Relaxed surfaces of SrHg7Zn8S16 (P1)

Miller indices refer to the conventional cell with roughly a = 9.0 Å, b = 9.0 Å, c = 10.5 Å, alpha = 114.8°, beta = 75.5°, gamma = 108.2°. A slab's termination, or an adsorbate's site, needn't be the most stable one. Unless it was free, the lattice is the bulk crystal's, which may come from another functional.

A (2-15) slab (42 Hg, 96 S, 6 Sr and 48 Zn atoms), relaxed in r2SCAN with the first 64 atoms held:
192
Lattice="17.4246 0 0 1.407 21.2697 0 0 0 25.5353" pbc="T T F"
S 11.999 5.009 11.725
Hg 4.666 5.281 11.726
S 11.089 8.715 11.744
Zn 3.786 9.147 11.739
S 4.657 11.283 11.712
Hg 3.109 13.289 11.676
Zn 8.606 14.647 11.745
S 9.532 16.767 11.711
Hg 17.379 0.031 11.792
S 12.668 0.866 11.753
Zn 5.539 1.354 11.777
S 0.964 2.365 11.752
Hg 10.92 2.733 11.759
S 6.439 3.484 11.835
Zn 16.515 3.887 11.766
S 17.442 6.026 11.794
Zn 10.181 6.577 11.762
S 5.651 7.633 11.764
S 16.768 10.297 11.783
Hg 9.403 10.615 11.788
Zn 14.895 11.8 11.752
S 10.35 12.963 11.764
S 15.862 13.882 11.76
S 4.021 15.642 11.763
Sr 14.164 16.068 11.84
Zn 2.106 17.12 11.807
Hg 7.735 18.535 11.784
S 15.227 18.668 11.754
Zn 13.251 19.977 11.759
S 8.662 20.924 11.791
Hg 15.806 7.966 11.864
S 2.915 19.272 11.871
S 4.107 1.018 13.714
Hg 14.199 1.291 13.714
S 3.196 4.725 13.732
Zn 13.319 5.156 13.727
S 14.19 7.292 13.7
Zn 7.003 7.81 13.741
Hg 12.641 9.299 13.665
S 7.969 9.892 13.749
Zn 0.714 10.656 13.733
S 1.64 12.776 13.699
S 7.335 14.678 13.742
Zn 5.359 15.987 13.747
S 6.183 18.145 13.742
S 11.903 19.644 13.74
Hg 4.435 20.012 13.747
S 9.55 2.035 13.782
Zn 2.289 2.586 13.75
S 15.184 3.643 13.752
S 8.876 6.306 13.771
Hg 1.511 6.625 13.777
S 2.458 8.973 13.752
S 13.553 11.652 13.752
Sr 6.272 12.077 13.828
Zn 11.639 13.129 13.796
Hg 17.267 14.544 13.772
S 18.194 16.934 13.78
Hg 10.894 17.31 13.78
Zn 16.478 18.633 13.765
S 17.378 20.764 13.823
Zn 10.029 21.166 13.755
Hg 7.914 3.976 13.853
S 12.447 15.281 13.859
Sr 10.639 2.565 7.275
S 2.804 19.145 7.266
S 12.678 0.594 7.44
S 6.682 3.397 7.475
S 17.454 5.932 7.5
S 11.138 8.66 7.47
S 4.777 11.244 7.485
S 15.869 13.86 7.481
S 9.498 16.57 7.48
S 0.963 2.351 7.882
S 11.929 4.993 7.919
S 5.689 7.723 7.885
S 16.726 10.32 7.899
S 10.334 13.01 7.872
S 3.966 15.681 7.904
S 15.121 18.298 7.9
S 8.785 20.987 7.888
Hg 3.567 13.29 8.022
Hg 14.678 15.916 8.028
Hg 1.709 21.235 7.973
Hg 5.261 5.322 8.08
Hg 16.176 7.947 8.134
Hg 9.856 10.641 8.068
Hg 8.256 18.589 8.087
Zn 2.303 17.223 8.324
Zn 5.951 1.45 8.373
Zn 16.812 3.94 8.392
Zn 10.524 6.679 8.376
Zn 4.088 9.276 8.398
Zn 15.163 11.907 8.407
Zn 8.796 14.612 8.404
Zn 13.546 19.889 8.359
Hg 13.92 1.236 9.514
Hg 10.967 17.085 9.534
Sr 4.445 19.91 9.523
S 3.273 4.779 9.64
Hg 1.377 6.466 9.602
Hg 12.531 9.068 9.581
Hg 6.141 11.748 9.609
Hg 17.23 14.385 9.606
S 12.681 15.256 9.583
Zn 13.334 5.2 9.735
S 7.968 10.024 9.733
S 1.634 12.658 9.675
S 6.369 17.911 9.691
S 17.321 20.821 9.71
S 4.225 1.23 9.833
S 9.547 1.978 9.771
Zn 2.31 2.665 9.765
Hg 7.894 3.902 9.775
S 14.331 7.33 9.788
Zn 6.995 7.917 9.809
Zn 18.077 10.545 9.785
Zn 11.693 13.172 9.761
Zn 5.362 15.833 9.779
Zn 16.489 18.659 9.768
S 15.104 3.59 9.863
S 8.784 6.327 9.861
S 2.376 8.88 9.852
S 13.456 11.534 9.875
S 7.114 14.205 9.899
S 18.116 16.87 9.904
S 11.845 19.541 9.873
Zn 10.032 21.127 9.881
S 11.882 4.87 15.633
S 5.573 7.605 15.648
S 16.763 10.498 15.632
S 3.923 15.581 15.613
S 14.982 18.236 15.605
S 8.639 20.836 15.649
S 12.665 0.787 15.742
Zn 5.462 1.174 15.657
S 0.924 2.244 15.679
Zn 16.521 3.822 15.731
S 11.157 8.643 15.736
Zn 14.876 11.944 15.737
S 10.218 12.852 15.675
Zn 8.604 14.648 15.732
Zn 2.149 17.208 15.719
Zn 13.244 19.893 15.713
S 6.393 3.29 15.753
Hg 4.701 5.166 15.759
S 17.608 5.866 15.845
Zn 10.153 6.52 15.783
Zn 3.768 9.194 15.759
S 15.82 14.067 15.836
S 3.125 19.33 15.845
Hg 9.334 10.347 15.919
Hg 3.011 13.099 15.889
Hg 13.978 15.789 15.895
S 9.558 16.748 15.892
Hg 7.655 18.387 15.856
S 4.735 11.277 16.046
Hg 18.76 21.112 16.023
Hg 10.757 2.545 16.066
Sr 15.702 7.875 16.094
Zn 2.653 2.644 17.114
Zn 7.307 7.984 17.126
Zn 11.954 13.227 17.116
Zn 5.605 15.951 17.101
Zn 16.669 18.6 17.107
Zn 13.5 5.213 17.208
Zn 1.007 10.718 17.16
Zn 10.339 21.184 17.159
Hg 14.552 1.289 17.35
Hg 17.775 14.64 17.445
Hg 5.067 19.912 17.446
Hg 2.063 6.55 17.458
Hg 12.901 9.21 17.541
Hg 11.532 17.27 17.525
S 4.195 1.024 17.625
S 15.148 3.662 17.612
S 8.727 6.31 17.584
S 13.505 11.605 17.603
Hg 6.781 11.995 17.551
S 7.194 14.38 17.594
S 18.245 17.027 17.629
S 11.956 19.646 17.646
S 2.419 8.967 17.66
S 3.438 4.585 18.011
S 12.667 15.178 18.045
S 6.314 17.894 18.02
S 17.283 20.584 18.027
S 9.45 1.898 18.084
S 7.969 9.945 18.064
S 1.669 12.68 18.064
Sr 7.435 3.887 18.264
S 13.974 7.134 18.293

A (321) slab (42 Hg, 96 S, 6 Sr and 48 Zn atoms), relaxed in r2SCAN with the first 64 atoms held:
192
Lattice="14.2016 0 0 1.786 26.1063 0 0 0 25.5695" pbc="T T F"
Hg 9.293 6.492 11.675
S 13.995 17.051 11.703
Hg 0.06 0.038 11.779
S 11.839 0.834 11.801
S 4.332 0.978 11.79
Zn 11.881 3.236 11.786
Zn 4.648 3.325 11.814
S 9.673 3.984 11.828
S 2.475 4.12 11.83
Hg 2.246 6.661 11.817
S 6.941 7.39 11.762
S 14.026 7.376 11.806
Zn 6.862 9.82 11.822
Zn 14.159 9.785 11.825
Hg 4.423 13.043 11.786
Hg 11.565 13.058 11.828
S 2.034 13.914 11.795
S 9.172 13.883 11.789
Zn 1.987 16.332 11.766
Zn 9.288 16.299 11.782
S 7.109 17.058 11.753
Hg 13.845 19.572 11.83
S 4.282 20.427 11.849
S 11.408 20.364 11.778
Zn 4.311 22.837 11.794
Zn 11.499 22.752 11.794
S 9.295 23.405 11.755
S 2.121 23.61 11.797
Sr 6.97 0.008 11.851
S 4.659 10.525 11.86
S 12.001 10.563 11.907
Hg 6.646 19.549 11.898
S 3.781 7.27 13.74
S 10.666 7.263 13.69
S 5.966 13.617 13.742
Hg 7.75 22.81 13.663
S 5.398 23.708 13.749
Zn 3.534 0.032 13.809
S 1.331 0.737 13.847
Hg 1.095 3.255 13.774
Hg 8.237 3.27 13.815
S 5.844 4.095 13.777
S 12.907 4.125 13.782
Zn 5.959 6.511 13.77
Zn 12.861 6.544 13.754
Hg 10.517 9.784 13.818
S 0.953 10.639 13.837
S 8.08 10.576 13.766
Zn 0.983 13.049 13.781
Zn 8.171 12.964 13.782
S 12.994 13.822 13.784
Sr 5.427 16.326 13.838
Hg 12.719 16.356 13.766
S 10.297 17.152 13.788
S 2.79 17.297 13.777
Zn 3.105 19.643 13.801
Zn 10.338 19.554 13.774
S 8.131 20.302 13.815
S 15.134 20.438 13.818
Hg 14.905 22.979 13.805
S 12.483 23.694 13.793
Zn 12.616 26.103 13.813
S 8.672 0.775 13.894
Hg 3.318 9.761 13.885
S 12.227 10.63 7.293
Sr 14.112 19.867 7.311
S 14.293 17.038 7.443
S 9.693 3.84 7.534
S 4.69 10.381 7.479
S 7.042 16.925 7.51
S 2.079 23.314 7.549
S 9.209 23.498 7.502
S 2.607 3.885 7.566
S 11.774 0.847 7.878
S 4.637 0.883 7.949
S 6.887 7.364 7.913
S 14.038 7.434 7.941
S 2.031 13.884 7.919
S 9.202 13.876 7.942
S 4.258 20.379 7.943
S 11.428 20.499 7.956
Hg 15.57 25.605 8.017
Hg 8.976 6.111 8.082
Hg 1.892 6.154 8.096
Hg 4.137 12.676 8.126
Hg 11.464 12.837 8.09
Hg 8.511 25.761 8.063
Hg 6.432 19.218 8.158
Zn 13.978 9.701 8.345
Zn 11.647 3.078 8.419
Zn 6.59 9.588 8.4
Zn 1.905 16.105 8.395
Zn 8.969 16.106 8.404
Zn 4.053 22.599 8.448
Zn 11.112 22.669 8.426
Zn 4.532 3.109 8.474
Hg 12.859 16.501 9.398
Sr 10.557 9.843 9.518
S 1.293 0.646 9.63
S 8.56 0.65 9.624
Hg 5.761 16.295 9.648
Hg 7.95 22.727 9.6
Hg 1.334 3.175 9.699
Hg 8.444 3.157 9.691
S 10.783 7.078 9.683
S 3.634 7.204 9.732
Hg 3.514 9.731 9.674
S 5.824 13.776 9.743
Zn 10.774 0 9.812
Zn 5.85 6.507 9.833
Zn 13.01 6.485 9.819
Zn 0.959 13.076 9.823
Zn 8.046 13.092 9.815
S 12.989 13.903 9.816
S 10.391 17.175 9.846
Zn 10.357 19.575 9.777
S 8.08 20.23 9.81
S 15.263 20.233 9.819
Hg 14.981 22.735 9.799
Zn 5.291 26.103 9.8
S 13.059 4.085 9.902
S 1.082 10.677 9.944
S 7.864 10.716 9.902
S 3.283 17.148 9.928
Zn 3.266 19.54 9.892
S 5.463 23.688 9.882
S 12.578 23.703 9.891
S 5.939 4.109 9.954
S 4.828 0.799 15.673
S 11.905 0.875 15.741
Zn 4.788 3.208 15.748
S 7.084 7.401 15.653
S 13.869 7.461 15.674
Zn 6.998 9.798 15.739
S 2.175 13.933 15.656
S 9.287 13.911 15.67
S 4.42 20.395 15.66
S 11.49 20.447 15.683
Zn 4.392 22.791 15.706
S 9.202 23.515 15.737
Zn 11.853 3.271 15.75
Zn 14.016 9.84 15.786
Zn 1.964 16.34 15.768
Zn 9.267 16.324 15.798
Zn 11.46 22.837 15.796
S 2.183 23.495 15.801
S 2.542 3.746 15.859
S 9.635 3.969 15.857
Hg 9.533 6.495 15.878
S 4.767 10.464 15.874
S 11.808 10.536 15.9
Hg 4.659 12.986 15.881
Hg 11.754 13.069 15.949
S 14.001 17.135 15.855
Hg 1.862 25.999 15.925
S 7.058 16.971 16.038
Hg 6.905 19.472 15.986
Hg 9.121 26.01 15.982
Sr 2.331 6.506 16.11
Hg 13.994 19.733 16.069
Zn 7.889 12.873 17.139
Zn 5.18 25.879 17.136
Zn 12.591 6.342 17.18
Zn 5.757 6.449 17.238
Zn 14.994 12.893 17.15
Zn 3.021 19.363 17.166
Zn 10.113 19.396 17.176
Zn 12.204 25.942 17.18
Hg 7.553 22.511 17.409
Hg 0.77 2.806 17.476
Hg 7.879 2.962 17.484
Hg 10.107 9.426 17.494
Hg 5.219 15.877 17.547
Hg 12.415 16.006 17.486
S 5.784 4.184 17.631
Hg 3.11 9.494 17.646
S 3.148 17.13 17.633
S 5.38 23.654 17.642
S 12.525 23.764 17.616
S 12.904 4.114 17.667
S 0.959 10.661 17.668
S 8.007 10.653 17.662
S 10.284 17.183 17.714
S 5.939 13.611 18.048
S 1.445 0.508 18.075
S 8.531 0.694 18.098
S 10.685 7.125 18.099
S 13.078 13.706 18.053
S 8.195 20.242 18.074
S 15.375 20.242 18.092
S 4.001 7.328 18.337
Sr 15.18 23.053 18.276

A (100) slab (14 Hg, 32 S, 2 Sr and 16 Zn atoms), relaxed in r2SCAN with the first 30 atoms held:
64
Lattice="9.0645 0 0 -4.3914 9.5682 0 0 0 31.9594" pbc="T T F"
S 5.943 4.412 12.194
S 3.601 1.619 12.333
Zn 0.741 9.386 12.445
Hg -2.064 6.568 13.044
S 4.894 7.957 13.307
Zn 4.234 3.576 13.51
S 2.415 5.187 13.609
Sr 1.512 0.748 13.999
S -0.772 2.265 14.356
Zn 3.189 7.2 14.665
S 1.514 8.944 14.7
Hg 0.466 4.375 14.983
S -1.478 5.948 15.435
Zn 6.655 1.422 15.733
S 4.977 3.123 15.763
Hg -0.349 8.108 16.196
S 2.045 0.041 16.622
Zn 5.843 5.136 16.753
S 4.141 6.83 16.839
Hg 3.119 2.244 17.295
S 1.167 3.849 17.386
S 7.681 1.003 17.883
Zn 4.962 8.832 17.879
Hg 2.257 5.932 18.303
S 0.292 7.53 18.585
Zn -0.502 3.068 18.779
S 6.808 4.726 18.929
Hg 5.87 0.063 19.37
S 3.922 1.691 19.622
Zn -1.444 6.762 19.925
S 0.201 8.39 7.489
S -2.046 5.68 8.429
S 3.767 2.826 8.538
Hg 1.899 7.236 8.562
Hg 5.169 0.871 8.856
Zn -1.312 7.757 9.293
S -2.828 9.501 9.347
Zn -0.609 4.514 9.478
Hg 5.159 4.41 9.8
S 3.304 6.327 10.161
Zn 2.478 1.899 10.257
S 6.735 0.4 10.781
S 0.728 3.517 10.823
Hg 4.673 8.536 10.926
S -0.195 7.358 11.472
Zn 1.521 5.684 11.566
Hg 7.453 2.375 12.063
S -3.25 8.347 19.981
Hg 5.086 3.802 20.588
Zn 2.043 0.84 20.683
S 3 5.393 20.692
S 0.402 2.55 20.796
Hg 3.709 7.509 21.797
S 2.098 9.469 21.87
Zn 1.104 4.561 21.952
S -0.551 6.283 22.004
Zn 0.115 8.421 22.309
S 2.888 0.402 22.857
S 5.628 3.299 23.082
Sr 0.002 1.164 23.333
Zn 3.441 2.575 23.34
Hg 5.398 5.574 23.691
S 1.609 3.655 24.003
S 4.712 7.752 24.121

A (01-1) slab (28 Hg, 64 S, 4 Sr and 32 Zn atoms), relaxed in r2SCAN with the first 56 atoms held:
128
Lattice="10.6484 0 0 -0.5728 18.1236 0 0 0 30.6729" pbc="T T F"
S 9.063 1.822 12.07
S 8.777 10.884 12.07
S 3.555 6.345 12.159
S 3.269 15.407 12.159
Zn 6.874 0.858 12.316
Zn 6.588 9.92 12.316
Zn 1.317 5.487 12.407
Zn 1.03 14.549 12.407
S 5.38 2.514 12.992
S 5.094 11.576 12.992
S -0.122 7.156 13.113
S -0.408 16.218 13.113
Hg 2.943 1.824 13.319
Hg 8.111 6.404 13.286
Hg 2.657 10.886 13.319
Hg 7.824 15.465 13.286
S 1.374 3.682 14.024
S 1.088 12.744 14.024
S 6.533 8.244 14.054
S 6.246 17.306 14.054
Zn 9.855 2.635 14.173
Zn 4.347 7.253 14.247
Zn 9.569 11.697 14.173
Zn 4.06 16.315 14.247
S 8.38 4.309 14.727
S 8.093 13.371 14.727
S 2.895 8.934 14.928
S 2.609 17.996 14.928
Hg 5.94 3.786 15.12
Hg 5.654 12.848 15.12
Hg 0.486 8.249 15.336
Hg 0.2 17.311 15.336
S 4.355 5.56 15.95
S 4.069 14.622 15.95
S 9.782 1.004 15.958
S 9.495 10.066 15.958
Zn 2.206 4.504 16.141
Zn 1.92 13.566 16.141
Zn 7.539 0.124 16.163
Zn 7.253 9.186 16.163
S 6.105 1.833 16.763
S 0.778 6.195 16.793
S 5.819 10.894 16.763
S 0.492 15.257 16.793
Hg 3.755 0.996 17.143
Hg 3.469 10.057 17.143
Sr 8.74 5.589 17.151
Sr 8.453 14.651 17.151
S 2.121 2.82 17.852
S 1.835 11.882 17.852
S 7.04 7.671 17.973
S 6.754 16.733 17.973
Zn -0.038 1.796 18.081
Zn 5.005 6.467 18.111
Zn -0.325 10.857 18.081
Zn 4.718 15.528 18.111
S 2.522 7.733 8.407
S 8.455 11.649 8.444
S 8.554 2.59 8.544
S 2.605 16.276 8.469
Sr 0.759 10.433 8.641
Hg 3.665 14.187 8.604
Sr 0.894 2.112 8.934
S 4.412 3.146 8.871
S 9.75 17.268 8.898
S 9.675 8.077 8.993
Zn 6.412 2.173 9.055
Zn 6.428 11.027 9.063
S 4.311 12.005 9.085
Zn 0.781 6.622 9.22
Zn 0.527 15.577 9.282
Hg 7.541 16.776 9.782
Hg 7.54 7.355 9.948
S 6.11 0.013 10.258
S 5.754 9.106 10.279
S 0.409 13.593 10.333
Zn 8.923 3.793 10.441
S 0.514 4.658 10.36
Zn 8.843 12.746 10.405
Zn 3.438 8.114 10.459
Zn 3.347 17.174 10.549
S 7.273 14.451 10.933
S 2.46 0.801 10.985
Hg 4.594 4.348 10.958
S 7.268 5.239 11.142
S 2.069 9.905 11.114
Hg 10.359 8.999 11.429
Hg 4.928 13.537 11.44
Hg 0.127 0.044 11.55
S 9.332 3.509 18.946
S 3.604 8.176 18.912
Hg 0.959 16.512 18.95
S 3.349 17.207 18.903
Hg 7.108 2.368 19.019
Hg 6.551 11.812 18.988
S 8.959 12.51 18.997
Hg 1.345 7.094 19.075
S 5.065 4.679 19.646
S 10.517 0.098 19.712
S 10.311 9.143 19.744
S 4.864 13.741 19.7
Zn 2.915 3.629 19.914
Zn 2.71 12.691 19.872
Zn 8.108 8.203 19.96
Zn 7.704 17.417 20.047
S 1.079 14.305 20.542
S 1.148 5.127 20.677
S 6.469 9.809 20.727
Hg 4.681 0.553 21.073
S 7.075 0.976 21.073
Zn 5.887 5.993 21.31
Zn 0.579 1.568 21.425
Hg 3.938 9.087 21.396
Zn 0.5 10.571 21.356
Hg 9.289 13.74 21.371
Zn 5.666 15.127 21.427
S 2.814 2.045 21.59
S 8.056 6.526 21.582
S 2.657 11.158 21.635
S 7.838 15.664 21.634
Hg 9.105 4.324 21.788
Hg 2.565 15.359 21.989
Hg 2.731 6.049 22.091
Hg 8.006 10.765 22.162
S 9.879 2.437 22.939
S 4.622 7.149 22.906
S 4.439 16.314 22.906
S 9.947 11.752 22.955
